Relaxed point defects in GaO (Imm2)

Each is one defect in a periodic cell, named by the atoms that it adds and removes. Nearby atoms may have rearranged, and its site needn't be the most stable one. Unless it was free, the lattice is the bulk crystal's, which may come from another functional.

One interstitial In atom (Ga24InO24, charge +3), loosely relaxed in r2SCAN:
49
Lattice="0 8.15 4.8698 0 8.15 -4.8698 -9.2474 0 4.8698" pbc="T T T"
Ga -1.509 5.42 -2.407
Ga -1.508 10.884 -2.397
O -4.631 6.013 -0.685
O -1.538 6.177 -0.689
O -1.538 10.122 -0.683
O -4.633 10.291 -0.682
Ga -6.157 6.937 -0.153
Ga -0.004 15.089 -0.154
Ga -0.005 1.218 -0.148
Ga -6.16 9.368 -0.148
Ga -3.122 6.935 0.033
Ga -3.125 9.365 0.038
Ga -0.081 6.953 0.177
Ga -0.083 9.341 0.185
O -3.058 6.106 1.744
O -3.105 14.262 1.744
O -3.103 2.042 1.754
O -9.144 6.452 1.765
O -6.265 6.453 1.766
O -9.139 9.851 1.781
O -6.272 9.853 1.781
O -3.06 10.182 1.757
Ga -7.705 5.308 2.412
Ga -7.706 11.003 2.432
Ga -7.707 2.938 2.483
Ga -4.594 2.969 2.464
Ga -1.569 5.182 2.461
Ga -4.656 5.419 2.466
In -7.707 8.148 2.515
Ga -4.656 10.881 2.472
Ga -1.571 11.115 2.462
Ga -4.592 13.331 2.46
Ga -7.704 13.36 2.482
O -7.703 6.494 4.013
O -7.706 9.806 4.025
O -7.707 2.171 4.193
O -1.53 6.015 4.186
O -4.62 6.179 4.182
O -4.628 10.123 4.189
O -1.532 10.293 4.189
O -7.704 14.137 4.19
Ga -3.038 6.94 4.905
Ga -3.04 9.366 4.909
Ga -6.08 6.953 5.049
Ga -6.083 9.342 5.059
O -9.233 5.969 6.61
O -6.174 5.967 6.61
O -9.236 10.316 6.626
O -6.176 10.319 6.627

One interstitial In atom (Ga24InO24, charge +1), relaxed in r2SCAN:
49
Lattice="0 8.15 4.8698 0 8.15 -4.8698 -9.2474 0 4.8698" pbc="T T T"
O -4.608 6.105 -0.733
O -1.537 6.101 -0.742
O -4.609 10.191 -0.736
O -1.538 10.196 -0.746
Ga -0.036 1.22 -0.015
Ga -6.132 6.924 -0.011
Ga -3.073 6.944 -0.012
Ga -0.012 6.92 -0.009
Ga -6.131 9.37 -0.009
Ga -3.073 9.357 -0.01
Ga -0.011 9.38 -0.012
Ga -0.035 15.073 -0.019
O -3.075 2.025 1.7
O -9.225 6.014 1.677
O -6.19 6.021 1.688
O -3.096 6.125 1.696
O -0.021 6.165 1.711
O -0.021 10.123 1.717
O -3.093 10.179 1.7
O -9.231 10.274 1.684
O -6.185 10.27 1.688
O -3.073 14.264 1.697
Ga -7.709 2.747 2.434
Ga -4.613 2.848 2.422
Ga -1.561 2.892 2.423
Ga -7.707 5.114 2.423
Ga -4.608 5.256 2.427
Ga -1.559 5.298 2.419
In -7.725 8.14 2.439
Ga -4.609 11.041 2.425
Ga -1.554 10.999 2.423
Ga -7.707 11.174 2.418
Ga -4.615 13.446 2.424
Ga -1.557 13.405 2.426
Ga -7.708 13.542 2.43
O -7.706 1.957 4.134
O -7.709 6.034 4.133
O -4.632 6.103 4.129
O -1.56 6.104 4.134
O -4.632 10.192 4.125
O -1.561 10.188 4.133
O -7.709 10.27 4.133
O -7.706 14.339 4.128
Ga -6.16 6.919 4.862
Ga -3.096 6.94 4.86
Ga -6.162 9.38 4.861
Ga -3.098 9.354 4.86
O -6.149 6.166 6.581
O -6.148 10.128 6.587

One interstitial In atom (Ga24InO24, charge -1), loosely relaxed in r2SCAN:
49
Lattice="0 8.15 4.8698 0 8.15 -4.8698 -9.2474 0 4.8698" pbc="T T T"
O -0.01 10.306 -3.134
O -4.575 6.027 -0.766
O -1.534 6.12 -0.76
O -4.644 10.203 -0.666
O -1.534 10.237 -0.712
Ga -6.113 6.916 -0.069
Ga -3.085 6.956 -0.061
Ga -0.077 15.059 -0.083
Ga -3.072 9.372 0.001
Ga -6.204 9.335 0.057
O -9.238 6.013 1.647
O -6.192 5.997 1.641
O -3.114 6.16 1.665
O -0.038 6.23 1.697
O -0.03 10.121 1.741
O -3.075 10.162 1.735
O -6.148 10.295 1.737
O -3.059 14.298 1.679
O -3.089 1.992 1.759
Ga -4.628 13.481 2.342
Ga -7.715 2.775 2.426
Ga -1.578 2.917 2.434
Ga -7.719 5.136 2.45
Ga -4.611 5.267 2.406
Ga -1.567 5.314 2.362
In -7.66 8.143 2.359
Ga -4.584 11.076 2.43
Ga -7.703 11.177 2.438
Ga -1.558 13.409 2.413
Ga -4.623 2.844 2.482
Ga -1.54 10.98 2.491
O -7.712 2.002 4.13
O -1.611 5.973 4.132
O -4.642 6.114 4.102
O -4.608 10.258 4.148
O -7.708 14.337 4.093
O -1.529 10.188 4.21
O -7.69 10.297 4.164
O -7.742 5.717 4.3
Ga -6.249 6.932 4.717
Ga -9.19 6.911 4.776
Ga -3.092 6.942 4.818
Ga -9.207 1.163 4.94
Ga -9.236 9.375 4.869
Ga -6.13 9.369 4.895
Ga -3.101 9.358 4.889
O -6.149 6.234 6.523
O -6.141 10.152 6.623
Ga -7.706 5.423 7.234

One interstitial In atom (Ga24InO24, atomic moments summing to 0.6 μB), relaxed in r2SCAN:
49
Lattice="0 8.15 4.8698 0 8.15 -4.8698 -9.2474 0 4.8698" pbc="T T T"
O -1.535 6.112 -0.755
O -4.597 6.069 -0.748
O -4.625 10.212 -0.699
O -1.532 10.218 -0.724
Ga -0.005 1.182 0.027
Ga -6.128 6.929 -0.035
Ga -3.079 6.95 -0.039
Ga -6.161 9.351 0.014
Ga -3.073 9.369 -0.005
Ga -0.051 15.072 -0.04
O -3.08 2.004 1.731
O -9.234 6.006 1.663
O -6.195 6.001 1.661
O -3.106 6.138 1.676
O -0.033 6.193 1.702
O -0.024 10.121 1.729
O -3.087 10.167 1.721
O -9.241 10.282 1.713
O -6.171 10.28 1.71
O -3.069 14.267 1.684
Ga -7.713 2.758 2.436
Ga -4.617 2.844 2.446
Ga -1.566 2.9 2.431
Ga -7.716 5.127 2.439
Ga -4.612 5.261 2.412
Ga -1.565 5.306 2.393
In -7.665 8.163 2.376
Ga -4.601 11.052 2.432
Ga -7.707 11.179 2.427
Ga -1.558 13.402 2.419
Ga -4.624 13.458 2.388
Ga -1.547 10.987 2.456
O -7.712 1.975 4.136
O -1.582 6.043 4.134
O -4.638 6.111 4.11
O -4.626 10.217 4.14
O -7.707 14.344 4.107
O -7.72 5.87 4.226
O -1.544 10.199 4.177
O -7.7 10.309 4.158
Ga -9.226 6.919 4.817
Ga -6.199 6.934 4.794
Ga -3.095 6.938 4.841
Ga -9.239 9.378 4.86
Ga -6.158 9.37 4.873
Ga -3.097 9.356 4.873
O -6.147 6.193 6.552
O -6.146 10.139 6.603
Ga -7.709 5.413 7.264

One interstitial In atom (Ga24InO24, charge +2, atomic moments summing to 0.8 μB), relaxed in r2SCAN:
49
Lattice="0 8.15 4.8698 0 8.15 -4.8698 -9.2474 0 4.8698" pbc="T T T"
O -4.622 6.06 -0.734
O -1.545 6.126 -0.735
O -4.624 10.242 -0.726
O -1.546 10.175 -0.727
Ga -0.023 1.226 -0.084
Ga -6.147 6.926 -0.094
Ga -6.148 9.373 -0.085
Ga -0.021 15.073 -0.092
Ga -3.102 6.939 -0.012
Ga -3.102 9.361 -0.004
Ga -0.06 6.94 0.057
Ga -0.06 9.357 0.064
O -3.094 2.028 1.713
O -3.076 6.117 1.697
O -0.001 6.074 1.704
O -9.212 6.197 1.711
O -6.206 6.202 1.71
O -9.214 10.091 1.727
O -6.204 10.088 1.726
O -3.077 10.176 1.712
O -0.004 10.205 1.724
O -3.092 14.258 1.698
Ga -7.71 2.836 2.443
Ga -1.545 2.827 2.431
Ga -4.607 2.904 2.423
Ga -7.707 5.203 2.381
Ga -1.565 5.242 2.417
Ga -4.625 5.323 2.421
Ga -4.626 10.974 2.429
Ga -7.708 11.086 2.396
Ga -1.564 11.053 2.424
Ga -4.608 13.389 2.418
Ga -7.709 13.451 2.437
Ga -1.543 13.467 2.424
In -7.714 8.143 2.454
O -7.707 6.307 4.008
O -7.707 9.997 4.026
O -4.622 6.128 4.134
O -1.546 6.059 4.137
O -4.624 10.173 4.142
O -1.547 10.243 4.145
O -7.708 14.226 4.144
O -7.709 2.076 4.154
Ga -6.107 6.94 4.927
Ga -3.066 6.936 4.861
Ga -6.109 9.356 4.936
Ga -3.068 9.362 4.867
O -6.169 6.073 6.574
O -6.167 10.208 6.593
